Relaxed structures from a DFT study of RuO4 adsorbed on fluorinated monoclinic HfO2(001), with 7.6 bridging F per nm²

They can include metastable forms and reference structures, such as a clean host or a free molecule. Learned potentials proposed many of the starting structures, and made any amorphous part.

A slab (F16Hf32O60Ru), relaxed in r2SCAN+rVV10 with the first 28 atoms held:
109
Lattice="10.179 0 0 0 10.3684 0 0 0 27" pbc="T T F"
F 4.031 1.17 5
F 9.121 1.17 5
F 4.032 6.354 5
F 9.121 6.354 5
O 4.256 3.743 5.235
O 9.346 3.743 5.235
O 4.256 8.927 5.235
O 9.346 8.927 5.235
F 1.398 0.967 5.609
F 6.487 0.967 5.609
F 1.398 6.151 5.609
F 6.488 6.151 5.609
Hf 3.034 4.912 6.149
Hf 8.123 4.912 6.149
Hf 3.034 10.096 6.149
Hf 8.123 10.096 6.149
Hf 0.001 2.387 6.374
Hf 5.09 2.387 6.374
Hf 0.001 7.572 6.374
Hf 5.09 7.572 6.374
O 1.676 3.53 6.748
O 6.765 3.53 6.748
O 1.676 8.714 6.748
O 6.765 8.714 6.748
O 3.606 1.24 7.465
O 8.695 1.24 7.466
O 3.606 6.424 7.466
O 8.695 6.424 7.465
O 4.035 3.889 7.774
O 9.128 3.889 7.771
O 4.037 9.073 7.769
O 9.127 9.074 7.768
O 0.852 1.599 8.263
O 5.943 1.597 8.262
O 0.854 6.781 8.265
O 5.941 6.782 8.265
Hf 2.457 2.777 8.668
Hf 7.55 2.773 8.664
Hf 2.461 7.959 8.666
Hf 7.55 7.957 8.663
Hf 4.706 0.227 9.111
Hf 9.795 0.227 9.111
Hf 4.707 5.41 9.115
Hf 9.804 5.407 9.117
O 6.362 4.22 9.446
O 1.269 9.403 9.448
O 6.357 9.4 9.448
O 1.274 4.217 9.462
O 3.138 1.327 10.055
O 8.229 1.325 10.054
O 3.139 6.509 10.06
O 8.232 6.509 10.056
O 8.711 3.845 10.345
O 3.615 9.029 10.343
O 8.702 9.031 10.34
O 3.619 3.85 10.358
O 5.481 0.95 10.95
O 0.398 0.956 10.95
O 0.396 6.131 10.961
O 5.484 6.13 10.956
Hf 7.14 4.938 11.285
Hf 2.063 4.951 11.31
Hf 2.053 10.133 11.282
Hf 7.137 10.128 11.284
Hf 4.295 2.403 11.739
Hf 9.394 2.404 11.736
Hf 4.29 7.578 11.739
Hf 9.373 7.581 11.727
O 5.932 3.538 12.108
O 0.838 3.559 12.135
O 5.909 8.746 12.124
O 0.811 8.751 12.114
O 2.711 1.292 12.641
O 7.814 1.279 12.635
O 7.785 6.465 12.641
O 2.709 6.481 12.655
O 8.258 3.934 12.925
O 3.149 9.129 12.918
O 8.247 9.115 12.922
O 3.177 3.95 12.962
O 5.077 1.633 13.65
O 10.124 6.86 13.649
O 10.16 1.662 13.666
O 5.047 6.857 13.661
Hf 1.677 2.777 14.026
Hf 6.766 2.758 14.005
Hf 1.641 7.964 13.992
Hf 6.755 7.954 14.01
Hf 3.719 0.26 14.253
Hf 8.81 0.263 14.256
Hf 8.797 5.449 14.262
Hf 3.717 5.469 14.345
F 5.378 4.157 14.709
F 0.283 4.23 14.762
F 0.301 9.42 14.772
F 5.381 9.404 14.76
O 2.488 1.407 15.184
O 7.586 1.417 15.183
O 2.345 6.572 15.167
O 7.565 6.607 15.189
F 2.728 3.968 15.434
F 7.824 3.984 15.393
F 2.783 9.125 15.395
F 7.835 9.165 15.39
O 4.668 6.042 16.377
O 5.203 8.512 17.51
Ru 4.385 7.064 17.721
O 2.744 7.353 17.847
O 4.925 6.302 19.115

A slab (F16Hf32O60Ru), relaxed in r2SCAN+rVV10 with the first 28 atoms held:
109
Lattice="10.179 0 0 0 10.3684 0 0 0 27" pbc="T T F"
F 4.031 1.17 5
F 9.121 1.17 5
F 4.032 6.354 5
F 9.121 6.354 5
O 4.256 3.743 5.235
O 9.346 3.743 5.235
O 4.256 8.927 5.235
O 9.346 8.927 5.235
F 1.398 0.967 5.609
F 6.487 0.967 5.609
F 1.398 6.151 5.609
F 6.488 6.151 5.609
Hf 3.034 4.912 6.149
Hf 8.123 4.912 6.149
Hf 3.034 10.096 6.149
Hf 8.123 10.096 6.149
Hf 0.001 2.387 6.374
Hf 5.09 2.387 6.374
Hf 0.001 7.572 6.374
Hf 5.09 7.572 6.374
O 1.676 3.53 6.748
O 6.765 3.53 6.748
O 1.676 8.714 6.748
O 6.765 8.714 6.748
O 3.606 1.24 7.465
O 8.695 1.24 7.466
O 3.606 6.424 7.466
O 8.695 6.424 7.465
O 4.035 3.889 7.774
O 9.129 3.889 7.77
O 4.037 9.072 7.768
O 9.127 9.073 7.769
O 0.852 1.599 8.263
O 5.943 1.597 8.262
O 0.854 6.781 8.264
O 5.94 6.782 8.265
Hf 2.457 2.777 8.668
Hf 7.55 2.774 8.664
Hf 2.461 7.958 8.666
Hf 7.55 7.957 8.663
Hf 4.707 0.226 9.11
Hf 9.794 0.227 9.111
Hf 4.707 5.411 9.116
Hf 9.804 5.408 9.116
O 6.362 4.223 9.443
O 1.268 9.402 9.448
O 1.275 4.219 9.462
O 6.356 9.397 9.451
O 3.139 1.326 10.054
O 8.228 1.325 10.054
O 3.137 6.509 10.065
O 8.232 6.509 10.056
O 8.711 3.845 10.343
O 3.615 9.027 10.341
O 8.701 9.031 10.342
O 3.618 3.85 10.357
O 5.481 0.948 10.948
O 0.399 0.956 10.947
O 0.397 6.133 10.961
O 5.483 6.132 10.958
Hf 7.141 4.94 11.283
Hf 2.063 4.954 11.311
Hf 2.054 10.132 11.28
Hf 7.134 10.125 11.286
Hf 4.297 2.403 11.736
Hf 9.393 2.403 11.732
Hf 4.288 7.579 11.743
Hf 9.371 7.58 11.729
O 5.934 3.536 12.101
O 0.839 3.558 12.13
O 5.904 8.749 12.134
O 0.809 8.756 12.117
O 2.711 1.292 12.637
O 7.814 1.278 12.633
O 7.785 6.464 12.64
O 2.705 6.483 12.668
O 8.26 3.933 12.921
O 3.152 9.127 12.912
O 8.242 9.112 12.926
O 3.179 3.954 12.96
O 5.082 1.632 13.644
O 10.131 6.854 13.648
O 10.16 1.659 13.663
O 5.05 6.851 13.668
Hf 1.673 2.777 14.019
Hf 6.77 2.757 13.999
Hf 1.641 7.969 13.991
Hf 6.75 7.955 14.023
Hf 3.719 0.265 14.249
Hf 8.807 0.262 14.255
Hf 8.798 5.449 14.259
Hf 3.726 5.467 14.347
F 5.38 4.162 14.69
F 0.283 4.229 14.76
F 0.276 9.406 14.772
F 5.359 9.392 14.785
O 2.501 1.425 15.181
O 7.585 1.42 15.182
O 2.364 6.603 15.206
O 7.576 6.612 15.187
F 2.717 3.974 15.425
F 7.82 3.986 15.386
F 2.727 9.165 15.368
F 7.818 9.176 15.394
O 4.516 5.885 16.46
O 2.007 5.428 17.727
Ru 3.416 6.329 17.716
O 3.081 7.969 17.724
O 4.215 6 19.153

A slab (F16Hf32O60Ru), relaxed in r2SCAN+rVV10 with the first 28 atoms held:
109
Lattice="10.179 0 0 0 10.3684 0 0 0 27" pbc="T T F"
F 4.031 1.17 5
F 9.121 1.17 5
F 4.032 6.354 5
F 9.121 6.354 5
O 4.256 3.743 5.235
O 9.346 3.743 5.235
O 4.256 8.927 5.235
O 9.346 8.927 5.235
F 1.398 0.967 5.609
F 6.487 0.967 5.609
F 1.398 6.151 5.609
F 6.488 6.151 5.609
Hf 3.034 4.912 6.149
Hf 8.123 4.912 6.149
Hf 3.034 10.096 6.149
Hf 8.123 10.096 6.149
Hf 0.001 2.387 6.374
Hf 5.09 2.387 6.374
Hf 0.001 7.572 6.374
Hf 5.09 7.572 6.374
O 1.676 3.53 6.748
O 6.765 3.53 6.748
O 1.676 8.714 6.748
O 6.765 8.714 6.748
O 3.606 1.24 7.465
O 8.695 1.24 7.466
O 3.606 6.424 7.466
O 8.695 6.424 7.465
O 4.04 3.889 7.77
O 9.124 3.889 7.774
O 4.038 9.074 7.767
O 9.127 9.072 7.767
O 0.855 1.596 8.26
O 5.94 1.601 8.264
O 0.851 6.781 8.265
O 5.944 6.781 8.267
Hf 2.462 2.774 8.664
Hf 7.545 2.78 8.669
Hf 2.46 7.957 8.659
Hf 7.552 7.958 8.666
Hf 4.703 0.228 9.11
Hf 9.797 0.227 9.109
Hf 4.72 5.404 9.119
Hf 9.795 5.41 9.117
O 1.269 4.218 9.446
O 1.266 9.398 9.447
O 6.357 9.403 9.443
O 6.369 4.22 9.468
O 3.139 1.325 10.053
O 8.225 1.325 10.052
O 3.143 6.508 10.053
O 8.224 6.508 10.073
O 3.622 3.845 10.342
O 3.608 9.031 10.334
O 8.705 9.026 10.336
O 8.71 3.851 10.357
O 0.391 0.949 10.948
O 5.486 0.951 10.949
O 0.392 6.13 10.956
O 5.484 6.125 10.968
Hf 2.05 4.934 11.285
Hf 7.161 4.953 11.328
Hf 2.04 10.124 11.284
Hf 7.151 10.142 11.267
Hf 4.307 2.404 11.735
Hf 9.385 2.409 11.741
Hf 4.262 7.571 11.711
Hf 9.374 7.572 11.746
O 0.844 3.54 12.117
O 5.942 3.548 12.131
O 0.808 8.749 12.129
O 5.897 8.747 12.104
O 2.721 1.278 12.632
O 7.81 1.288 12.633
O 2.692 6.459 12.632
O 7.784 6.485 12.698
O 3.174 3.931 12.917
O 3.153 9.111 12.915
O 8.225 9.136 12.899
O 8.292 3.934 12.96
O 10.142 6.847 13.646
O 5.017 6.875 13.632
O 10.167 1.633 13.655
O 5.059 1.67 13.661
Hf 6.683 7.998 13.939
Hf 1.691 2.744 14.006
Hf 6.779 2.753 14.016
Hf 1.672 7.945 14.024
Hf 8.828 0.242 14.249
Hf 3.716 0.261 14.251
Hf 3.716 5.437 14.262
Hf 8.889 5.438 14.384
F 0.327 4.158 14.737
F 5.392 4.235 14.739
F 5.431 9.474 14.724
F 0.313 9.4 14.773
O 7.562 1.345 15.168
O 2.483 1.395 15.183
O 7.307 6.484 15.155
O 2.473 6.582 15.173
F 7.811 3.915 15.412
F 2.769 3.956 15.382
F 7.927 9.013 15.351
F 2.788 9.142 15.383
O 9.261 6.078 16.338
O 6.245 7.561 16.94
Ru 7.746 6.757 17.142
O 7.316 5.439 18.082
O 8.582 7.862 18.09
